Relaxed crystal structures

TlTaO3 (P41212), relaxed in r2SCAN:
{"group": "P4_12_12", "cell": {"a": 7.524, "c": 10.673}, "sites": [["Tl", "8b", 0.2563, 0.041, 0.1122], ["Ta", "8b", 0.2483, 0.0038, 0.626], ["O", "8b", 0.2527, 0.2518, 0.6855], ["O", "8b", 0.4347, 0.065, 0.4999], ["O", "4a", 0.5602, 0.5602, 0], ["O", "4a", 0.9335, 0.9335, 0]]}

HgTaO3 (P41212), relaxed in r2SCAN:
{"group": "P4_12_12", "cell": {"a": 7.483, "c": 10.638}, "sites": [["Hg", "8b", 0.3375, 0.1698, 0.0856], ["Ta", "8b", 0.2414, 0.0031, 0.6246], ["O", "8b", 0.2594, 0.2388, 0.6849], ["O", "8b", 0.4212, 0.0389, 0.4771], ["O", "4a", 0.5739, 0.5739, 0], ["O", "4a", 0.9387, 0.9387, 0]]}

HgNbO3 (P41212), relaxed in r2SCAN:
{"group": "P4_12_12", "cell": {"a": 7.562, "c": 10.572}, "sites": [["Hg", "8b", 0.3464, 0.1748, 0.0831], ["Nb", "8b", 0.2423, 0.0114, 0.6268], ["O", "8b", 0.2587, 0.2368, 0.6879], ["O", "8b", 0.4193, 0.0389, 0.4759], ["O", "4a", 0.5794, 0.5794, 0], ["O", "4a", 0.9361, 0.9361, 0]]}

HgSbO3 (P41212), relaxed in r2SCAN:
{"group": "P4_12_12", "cell": {"a": 7.328, "c": 10.57}, "sites": [["Hg", "8b", 0.3018, 0.1491, 0.0942], ["Sb", "8b", 0.2421, -0.0031, 0.6235], ["O", "8b", 0.2607, 0.2444, 0.6925], ["O", "8b", 0.4304, 0.0409, 0.4845], ["O", "4a", 0.5556, 0.5556, 0], ["O", "4a", 0.9488, 0.9488, 0]]}

HgTaO3 (P41212), relaxed in PBEsol:
{"group": "P4_12_12", "cell": {"a": 7.482, "c": 10.634}, "sites": [["Hg", "8b", 0.344, 0.177, 0.0854], ["Ta", "8b", 0.2416, 0.0021, 0.6241], ["O", "8b", 0.2591, 0.2383, 0.6847], ["O", "8b", 0.4207, 0.0382, 0.4763], ["O", "4a", 0.5756, 0.5756, 0], ["O", "4a", 0.9387, 0.9387, 0]]}

HgTaO3 (I4122), relaxed in r2SCAN:
{"group": "I4_122", "cell": {"a": 7.51, "c": 10.763}, "sites": [["Hg", "8d", 0.1174, 0.1174, 0], ["Ta", "8f", 0.5182, 0.25, 0.125], ["O", "8c", 0, 0, 0.3218], ["O", "8d", 0.3143, 0.3143, 0], ["O", "8e", 0.6897, 0.3103, 0]]}

HgTaO3 (P-4n2), relaxed in r2SCAN:
{"group": "P-4n2", "cell": {"a": 7.539, "c": 10.652}, "sites": [["Hg", "4e", 0, 0, 0.1172], ["Hg", "4g", 0.1177, 0.6177, 0.25], ["Ta", "8i", 0.4851, 0.2417, 0.1164], ["O", "4e", 0, 0, 0.314], ["O", "8i", 0.3166, 0.3162, -0.0037], ["O", "4g", 0.3146, 0.8146, 0.25], ["O", "4f", 0.3171, 0.1829, 0.25], ["O", "4h", 0, 0.5, 0.5621]]}

HgTaO3 (P-4c2), relaxed in r2SCAN:
{"group": "P-4c2", "cell": {"a": 7.543, "c": 21.291}, "sites": [["Hg", "4g", 0, 0, 0.0586], ["Hg", "4h", 0.5, 0.5, 0.1914], ["Hg", "8j", 0.1187, 0.6162, 0.1227], ["Ta", "8j", 0.4794, 0.2412, 0.0583], ["Ta", "8j", 0.7418, 0.9948, 0.192], ["O", "4g", 0, 0, 0.1569], ["O", "4h", 0.5, 0.5, 0.0929], ["O", "8j", 0.3162, 0.8122, 0.1257], ["O", "8j", 0.3148, 0.3167, -0.0023], ["O", "4e", 0.1867, 0.1867, 0.25], ["O", "4f", 0.18, 0.18, 0.75], ["O", "8j", 0.3158, 0.1792, 0.1246], ["O", "4i", 0, 0.5, 0.2809], ["O", "4i", 0, 0.5, 0.9692]]}
